Relaxed structures: Fm-3m Al(111) on R3m Ga3PO7(11-20)

14 cells of Al(111) on 3 of Ga3PO7(11-20), with [2-1-1] along [2-201]; the film is strained by −0.3% and −3.7% in the plane and +1.8% along its normal. The learned potential PET-MAD placed the film on the substrate, for up to three pairs of terminations. DFT then relaxed up to 6 Å on each side of the interface, with the rest of the substrate held and the rest of the film rigid, and the same atoms of each slab alone.

The interface (Al84Ga45O105P15), relaxed in r2SCAN+rVV10:
249
Lattice="-7.1797 6.041 0 -8.0555 -6.041 0 0 0 46.08" pbc="T T F"
O -9.889 -0.449 6.642
O -4.811 -0.449 6.642
O -6.912 5.592 6.642
O -10.605 -3.869 6.962
O -5.527 -3.869 6.962
O -7.628 2.172 6.962
Ga -11.156 0.81 7.118
Ga -6.077 0.81 7.118
Ga -0.999 0.81 7.118
O -7.478 -2.268 7.409
O -9.579 3.773 7.409
O -4.5 3.773 7.409
P -6.623 -3.423 7.971
Ga -13.734 -0.84 7.971
Ga -8.656 -0.84 7.971
Ga -3.578 -0.84 7.971
P -8.724 2.618 7.971
P -3.645 2.618 7.971
O -7.708 -4.534 8.264
O -9.809 1.507 8.264
O -4.731 1.507 8.264
O -12.173 0.136 8.485
O -7.094 0.136 8.485
O -2.016 0.136 8.485
O -11.125 -3.177 9.365
O -6.046 -3.177 9.365
O -8.147 2.864 9.365
O -9.592 -0.974 9.655
O -4.514 -0.974 9.655
O -6.615 5.067 9.655
Ga -10.917 0.369 9.876
Ga -5.839 0.369 9.876
Ga -0.76 0.369 9.876
Ga -9.915 -2.581 10.642
Ga -4.837 -2.581 10.642
Ga -6.938 3.46 10.642
O -8.68 -4.021 10.736
O -10.782 2.02 10.736
O -5.703 2.02 10.736
O -12.058 -0.543 11.003
O -6.979 -0.543 11.003
O -1.901 -0.543 11.003
Ga -7.51 -3.8 12.208
O -10.968 -2.884 12.208
O -5.889 -2.884 12.208
O -8.58 -1.952 12.208
O -3.501 -1.952 12.208
P -12.962 -0.539 12.208
P -7.883 -0.539 12.208
P -2.805 -0.539 12.208
O -14.093 0.465 12.208
O -9.015 0.465 12.208
O -3.936 0.465 12.208
Ga -9.611 2.241 12.208
Ga -4.533 2.241 12.208
O -7.991 3.157 12.208
O -5.603 4.089 12.208
O -12.13 -0.502 13.472
O -7.052 -0.502 13.472
O -1.974 -0.502 13.472
O -8.64 -4.032 13.707
Ga -9.9 -2.622 13.746
Ga -4.822 -2.622 13.746
O -10.741 2.01 13.707
O -5.663 2.01 13.707
Ga -6.923 3.419 13.746
Ga -10.951 0.398 14.615
Ga -5.872 0.398 14.615
Ga -0.794 0.398 14.615
O -9.691 -1.011 14.655
O -4.612 -1.011 14.655
O -6.714 5.03 14.655
O -6.001 -3.523 14.89
O -8.103 2.518 14.89
O -3.024 2.518 14.89
O -7.529 -4.973 16.153
P -6.833 -3.56 16.153
O -7.964 -2.555 16.153
Ga -13.639 -0.78 16.153
Ga -8.561 -0.78 16.153
Ga -3.482 -0.78 16.153
O -12.018 0.136 16.153
O -6.94 0.136 16.153
O -1.861 0.136 16.153
O -9.63 1.068 16.153
O -4.552 1.068 16.153
P -8.934 2.481 16.153
P -3.856 2.481 16.153
O -10.065 3.486 16.153
O -4.987 3.486 16.153
O -6.001 -3.523 17.417
O -8.103 2.518 17.417
O -3.024 2.518 17.417
O -9.691 -1.011 17.651
O -4.612 -1.011 17.651
Ga -10.951 0.398 17.691
Ga -5.872 0.398 17.691
Ga -0.794 0.398 17.691
O -6.714 5.03 17.651
O -8.64 -4.032 18.6
Ga -9.9 -2.622 18.56
Ga -4.822 -2.622 18.56
O -10.741 2.01 18.6
O -5.663 2.01 18.6
Ga -6.923 3.419 18.56
O -12.13 -0.502 18.835
O -7.052 -0.502 18.835
O -1.974 -0.502 18.835
Ga -7.51 -3.8 20.098
O -10.968 -2.884 20.098
O -5.889 -2.884 20.098
O -8.58 -1.952 20.098
O -3.501 -1.952 20.098
P -12.962 -0.539 20.098
P -7.883 -0.539 20.098
P -2.805 -0.539 20.098
O -14.093 0.465 20.098
O -9.015 0.465 20.098
O -3.936 0.465 20.098
Ga -9.611 2.241 20.098
Ga -4.533 2.241 20.098
O -7.991 3.157 20.098
O -5.603 4.089 20.098
O -12.142 -0.504 21.371
O -7.037 -0.484 21.355
O -1.976 -0.523 21.37
O -8.684 -4.09 21.529
Ga -9.864 -2.608 21.627
Ga -4.811 -2.648 21.626
O -10.7 2.024 21.605
O -5.658 2.034 21.617
Ga -6.945 3.43 21.649
O -9.735 -0.944 22.467
Ga -11 0.435 22.507
Ga -5.818 0.391 22.474
Ga -0.811 0.381 22.526
O -5.922 -3.776 22.649
O -4.656 -1.085 22.622
O -6.674 5.034 22.583
O -10.952 -3.541 22.833
O -8.194 2.695 22.847
O -7.858 -2.413 23.475
P -6.86 -3.491 23.814
Ga -8.523 -0.714 23.868
O -7.642 -4.825 24.034
Ga -13.561 -0.875 24.035
O -6.938 0.242 23.971
O -4.485 1.034 24.013
O -1.841 -0.038 24.073
O -11.977 0.068 24.075
O -9.612 1.092 24.088
P -3.732 2.417 24.088
P -9.005 2.543 24.117
Ga -3.554 -0.81 24.155
O -10.231 3.435 24.226
O -4.855 3.428 24.165
O -6.063 -3.133 25.06
O -2.862 2.383 25.339
O -9.435 -1.129 25.418
O -8.108 2.686 25.353
Ga -6.077 0.828 25.55
Ga -10.877 0.219 25.637
Ga -0.754 0.44 25.579
O -6.453 5.213 25.605
O -4.662 -0.839 25.765
Al -5.78 -2.204 26.538
Al -8.971 -1.757 27.035
Al -2.697 2.087 27.135
Al -8.073 2.831 27.164
Al -6.173 4.983 27.366
Al -4.262 -0.17 27.531
Al -7.96 -4.185 27.712
Al -5.389 2.343 27.704
Al -1.703 -0.634 27.845
Al -12.504 1.196 27.792
Al -11.617 -1.487 27.893
Al -7.1 0.025 27.868
Al -9.701 0.77 27.944
Al -10.67 3.242 27.933
Al -9.21 -3.495 30.03
Al -0.185 -0.027 29.973
Al -5.581 0.817 30.014
Al -6.507 -3.893 30.121
Al -4.73 -1.736 30.07
Al -7.413 -1.371 30.135
Al -10.071 -0.917 30.098
Al -12.779 -0.478 30.109
Al -2.894 0.384 30.1
Al -10.983 1.687 30.142
Al -3.819 2.945 30.08
Al -6.502 3.425 30.075
Al -8.253 1.269 30.162
Al -9.158 3.825 30.152
Al -4.991 -3.333 32.447
Al -7.68 -2.902 32.447
Al -10.369 -2.47 32.447
Al -3.202 -1.176 32.447
Al -5.891 -0.744 32.447
Al -8.58 -0.313 32.447
Al -11.27 0.119 32.447
Al -13.959 0.55 32.447
Al -1.413 0.982 32.447
Al -4.102 1.413 32.447
Al -6.792 1.845 32.447
Al -9.481 2.276 32.447
Al -5.003 4.002 32.447
Al -7.692 4.434 32.447
Al -7.976 -4.484 34.785
Al -6.187 -2.326 34.785
Al -8.877 -1.895 34.785
Al -11.566 -1.463 34.785
Al -1.709 -0.6 34.785
Al -4.399 -0.169 34.785
Al -7.088 0.263 34.785
Al -9.777 0.694 34.785
Al -12.466 1.126 34.785
Al -2.61 1.989 34.785
Al -5.299 2.42 34.785
Al -7.988 2.852 34.785
Al -10.678 3.283 34.785
Al -6.2 5.009 34.785
Al -6.498 -3.889 37.116
Al -9.187 -3.457 37.116
Al -4.71 -1.731 37.116
Al -7.399 -1.3 37.116
Al -10.088 -0.868 37.116
Al -12.777 -0.437 37.116
Al -0.231 -0.005 37.116
Al -2.921 0.426 37.116
Al -5.61 0.858 37.116
Al -8.299 1.29 37.116
Al -10.989 1.721 37.116
Al -3.821 3.016 37.116
Al -6.511 3.447 37.116
Al -9.2 3.878 37.116
Al -5.01 -3.301 39.472
Al -7.699 -2.87 39.472
Al -10.388 -2.438 39.472
Al -3.221 -1.144 39.472
Al -5.91 -0.712 39.472
Al -8.6 -0.281 39.472
Al -11.289 0.151 39.472
Al -13.978 0.582 39.472
Al -1.432 1.014 39.472
Al -4.122 1.445 39.472
Al -6.811 1.877 39.472
Al -9.5 2.308 39.472
Al -5.022 4.034 39.472
Al -7.711 4.466 39.472

The strained slab of Fm-3m Al(111) alone (Al84), relaxed in r2SCAN+rVV10:
84
Lattice="-7.1797 6.041 0 -8.0555 -6.041 0 0 0 25.6" pbc="T T F"
Al -7.887 -4.494 6.946
Al -6.098 -2.336 6.945
Al -8.788 -1.905 6.945
Al -11.477 -1.473 6.946
Al -1.619 -0.611 6.946
Al -4.308 -0.179 6.947
Al -6.999 0.252 6.947
Al -9.688 0.684 6.946
Al -12.377 1.115 6.946
Al -2.521 1.979 6.945
Al -5.21 2.41 6.946
Al -7.899 2.842 6.946
Al -10.587 3.272 6.946
Al -6.11 4.999 6.946
Al -6.392 -3.899 9.295
Al -9.082 -3.467 9.295
Al -4.604 -1.741 9.294
Al -7.293 -1.31 9.296
Al -9.982 -0.878 9.295
Al -12.671 -0.447 9.296
Al -0.125 -0.015 9.296
Al -2.814 0.416 9.296
Al -5.504 0.848 9.295
Al -8.193 1.28 9.296
Al -10.882 1.711 9.296
Al -3.715 3.005 9.295
Al -6.404 3.437 9.295
Al -9.093 3.868 9.295
Al -4.918 -3.301 11.63
Al -7.607 -2.869 11.63
Al -10.296 -2.438 11.63
Al -3.129 -1.144 11.63
Al -5.818 -0.712 11.63
Al -8.508 -0.281 11.63
Al -11.197 0.151 11.63
Al -13.886 0.582 11.63
Al -1.34 1.014 11.63
Al -4.03 1.445 11.63
Al -6.719 1.877 11.63
Al -9.408 2.308 11.63
Al -4.93 4.035 11.63
Al -7.62 4.466 11.63
Al -7.903 -4.452 13.967
Al -6.114 -2.294 13.967
Al -8.804 -1.863 13.967
Al -11.493 -1.431 13.967
Al -1.637 -0.568 13.967
Al -4.326 -0.137 13.967
Al -7.015 0.295 13.967
Al -9.704 0.726 13.967
Al -12.394 1.158 13.967
Al -2.537 2.021 13.967
Al -5.226 2.452 13.967
Al -7.916 2.884 13.967
Al -10.605 3.315 13.967
Al -6.127 5.041 13.967
Al -6.425 -3.856 16.298
Al -9.115 -3.425 16.298
Al -4.637 -1.699 16.298
Al -7.326 -1.267 16.298
Al -10.015 -0.836 16.298
Al -12.705 -0.404 16.298
Al -0.159 0.027 16.298
Al -2.848 0.459 16.298
Al -5.537 0.89 16.298
Al -8.227 1.322 16.298
Al -10.916 1.753 16.298
Al -3.749 3.048 16.298
Al -6.438 3.479 16.298
Al -9.127 3.911 16.298
Al -4.937 -3.269 18.655
Al -7.626 -2.838 18.655
Al -10.316 -2.406 18.655
Al -3.148 -1.112 18.655
Al -5.838 -0.68 18.655
Al -8.527 -0.249 18.655
Al -11.216 0.183 18.655
Al -13.906 0.614 18.655
Al -1.36 1.046 18.655
Al -4.049 1.477 18.655
Al -6.738 1.909 18.655
Al -9.428 2.34 18.655
Al -4.949 4.066 18.655
Al -7.639 4.498 18.655

The interface (Al84Ga45O105P15), relaxed in r2SCAN+rVV10:
249
Lattice="-7.1797 6.041 0 -8.0555 -6.041 0 0 0 46.08" pbc="T T F"
O -9.192 -0.883 6.502
O -4.114 -0.883 6.502
O -6.215 5.158 6.502
O -6.218 -3.358 6.847
O -8.319 2.683 6.847
O -3.241 2.683 6.847
Ga -9.787 -2.437 6.908
Ga -4.708 -2.437 6.908
Ga -6.81 3.604 6.908
O -8.33 -2.74 8.096
O -10.431 3.301 8.096
O -5.353 3.301 8.096
P -7.002 -3.528 8.197
Ga -13.554 -0.499 8.198
Ga -8.475 -0.499 8.198
Ga -3.397 -0.499 8.198
O -11.92 0.133 8.223
O -6.841 0.133 8.223
O -1.763 0.133 8.223
P -9.103 2.513 8.197
P -4.025 2.513 8.197
O -7.435 -4.962 8.324
O -9.536 1.079 8.324
O -4.458 1.079 8.324
O -11.225 -3.065 9.339
O -6.146 -3.065 9.339
O -8.248 2.976 9.339
O -9.595 -0.989 9.689
O -4.516 -0.989 9.689
Ga -10.937 0.363 9.713
Ga -5.859 0.363 9.713
Ga -0.781 0.363 9.713
O -6.618 5.052 9.689
O -8.673 -4.024 10.647
Ga -9.881 -2.57 10.624
Ga -4.802 -2.57 10.624
O -10.774 2.017 10.647
O -5.696 2.017 10.647
Ga -6.903 3.471 10.624
O -12.089 -0.51 10.919
O -7.01 -0.51 10.919
O -1.932 -0.51 10.919
Ga -7.51 -3.8 12.149
O -10.968 -2.884 12.149
O -5.889 -2.884 12.149
O -8.58 -1.952 12.149
O -3.501 -1.952 12.149
P -12.962 -0.539 12.149
P -7.883 -0.539 12.149
P -2.805 -0.539 12.149
O -14.093 0.465 12.149
O -9.015 0.465 12.149
O -3.936 0.465 12.149
Ga -9.611 2.241 12.149
Ga -4.533 2.241 12.149
O -7.991 3.157 12.149
O -5.603 4.089 12.149
O -12.13 -0.502 13.412
O -7.052 -0.502 13.412
O -1.974 -0.502 13.412
O -8.64 -4.032 13.647
O -10.741 2.01 13.647
O -5.663 2.01 13.647
Ga -9.9 -2.622 13.687
Ga -4.822 -2.622 13.687
Ga -6.923 3.419 13.687
O -9.691 -1.011 14.595
O -4.612 -1.011 14.595
Ga -10.951 0.398 14.556
Ga -5.872 0.398 14.556
Ga -0.794 0.398 14.556
O -6.714 5.03 14.595
O -6.001 -3.523 14.83
O -8.103 2.518 14.83
O -3.024 2.518 14.83
O -7.529 -4.973 16.094
P -6.833 -3.56 16.094
O -7.964 -2.555 16.094
Ga -13.639 -0.78 16.094
Ga -8.561 -0.78 16.094
Ga -3.482 -0.78 16.094
O -12.018 0.136 16.094
O -6.94 0.136 16.094
O -1.861 0.136 16.094
O -9.63 1.068 16.094
O -4.552 1.068 16.094
P -8.934 2.481 16.094
P -3.856 2.481 16.094
O -10.065 3.486 16.094
O -4.987 3.486 16.094
O -6.001 -3.523 17.357
O -8.103 2.518 17.357
O -3.024 2.518 17.357
O -9.691 -1.011 17.592
O -4.612 -1.011 17.592
Ga -10.951 0.398 17.632
Ga -5.872 0.398 17.632
Ga -0.794 0.398 17.632
O -6.714 5.03 17.592
O -8.64 -4.032 18.54
Ga -9.9 -2.622 18.5
Ga -4.822 -2.622 18.5
O -10.741 2.01 18.54
O -5.663 2.01 18.54
Ga -6.923 3.419 18.5
O -12.13 -0.502 18.775
O -7.052 -0.502 18.775
O -1.974 -0.502 18.775
Ga -7.51 -3.8 20.039
O -10.968 -2.884 20.039
O -5.889 -2.884 20.039
O -8.58 -1.952 20.039
O -3.501 -1.952 20.039
P -12.962 -0.539 20.039
P -7.883 -0.539 20.039
P -2.805 -0.539 20.039
O -14.093 0.465 20.039
O -9.015 0.465 20.039
O -3.936 0.465 20.039
Ga -9.611 2.241 20.039
Ga -4.533 2.241 20.039
O -7.991 3.157 20.039
O -5.603 4.089 20.039
O -12.098 -0.497 21.278
O -7.03 -0.516 21.284
O -1.967 -0.532 21.3
O -8.697 -4.04 21.508
Ga -4.773 -2.59 21.528
Ga -9.851 -2.527 21.544
O -10.687 2.034 21.597
O -5.699 2.015 21.554
Ga -6.923 3.45 21.577
O -6.066 -3.527 22.498
O -4.649 -1.027 22.509
O -9.655 -0.92 22.501
Ga -11.006 0.408 22.523
Ga -5.959 0.392 22.535
Ga -0.819 0.399 22.481
O -6.7 5.05 22.501
O -11.076 -3.194 22.809
O -8.129 2.767 22.915
P -6.804 -3.571 23.797
O -8.086 -2.67 23.814
O -4.51 1.106 23.843
Ga -3.459 -0.565 23.874
O -7.457 -4.95 23.978
Ga -13.632 -0.575 23.961
Ga -8.577 -0.618 24.02
O -12.015 0.148 23.995
O -6.986 0.192 24.017
O -1.877 0.256 23.952
P -3.889 2.481 23.955
P -9 2.506 24.104
O -5.123 3.42 24.083
O -9.576 1.103 24.181
O -10.248 3.447 24.154
O -5.972 -3.185 25.007
O -3.069 2.549 25.297
Ga -9.084 -3.329 25.36
O -8.2 2.822 25.438
O -4.359 -0.845 25.52
O -9.267 -1.398 25.606
Ga -6.224 3.077 25.629
O -6.368 4.975 25.626
Ga -4.306 -2.752 25.684
Al -4.832 -0.076 27.041
Al -3.139 2.198 27.212
Al -6.624 5.361 27.343
Al -9.299 -1.453 27.38
Al -8.48 3.023 27.385
Al -8.437 -4.201 27.653
Al -2.119 -0.388 27.925
Al -5.674 2.428 27.921
Al -6.636 -2.086 27.995
Al -11.976 -1.299 28.012
Al -7.488 0.477 27.984
Al -10.219 0.935 28.011
Al -12.944 1.322 27.984
Al -3.899 -2.584 28.093
Al -9.7 -3.204 29.85
Al -6.994 3.73 29.985
Al -3.415 0.669 30.136
Al -7.892 -1.091 30.235
Al -13.28 -0.237 30.225
Al -0.703 0.26 30.196
Al -8.756 1.548 30.249
Al -7.012 -3.676 30.254
Al -5.174 -1.471 30.253
Al -10.552 -0.665 30.271
Al -6.072 1.09 30.272
Al -11.46 1.926 30.283
Al -4.295 3.216 30.256
Al -9.619 4.119 30.284
Al -7.261 -5.229 32.566
Al -5.472 -3.071 32.566
Al -8.161 -2.64 32.566
Al -10.851 -2.208 32.566
Al -3.683 -0.913 32.566
Al -6.373 -0.482 32.566
Al -9.062 -0.051 32.566
Al -11.751 0.381 32.566
Al -1.895 1.244 32.566
Al -4.584 1.675 32.566
Al -7.273 2.107 32.566
Al -9.963 2.538 32.566
Al -5.485 4.264 32.566
Al -8.174 4.696 32.566
Al -8.458 -4.222 34.903
Al -3.98 -2.496 34.903
Al -6.669 -2.064 34.903
Al -9.358 -1.633 34.903
Al -12.047 -1.201 34.903
Al -2.191 -0.338 34.903
Al -4.88 0.093 34.903
Al -7.569 0.525 34.903
Al -10.259 0.956 34.903
Al -12.948 1.388 34.903
Al -3.091 2.251 34.903
Al -5.781 2.682 34.903
Al -8.47 3.114 34.903
Al -6.681 5.271 34.903
Al -6.98 -3.627 37.234
Al -9.669 -3.195 37.234
Al -5.191 -1.469 37.234
Al -7.88 -1.038 37.234
Al -10.57 -0.606 37.234
Al -13.259 -0.175 37.234
Al -0.713 0.257 37.234
Al -3.402 0.688 37.234
Al -6.092 1.12 37.234
Al -8.781 1.551 37.234
Al -11.47 1.983 37.234
Al -4.303 3.277 37.234
Al -6.992 3.709 37.234
Al -9.681 4.14 37.234
Al -7.28 -5.197 39.591
Al -5.491 -3.039 39.591
Al -8.181 -2.608 39.591
Al -10.87 -2.176 39.591
Al -3.703 -0.882 39.591
Al -6.392 -0.45 39.591
Al -9.081 -0.019 39.591
Al -11.771 0.413 39.591
Al -1.914 1.276 39.591
Al -4.603 1.707 39.591
Al -7.293 2.139 39.591
Al -9.982 2.57 39.591
Al -5.504 4.296 39.591
Al -8.193 4.728 39.591
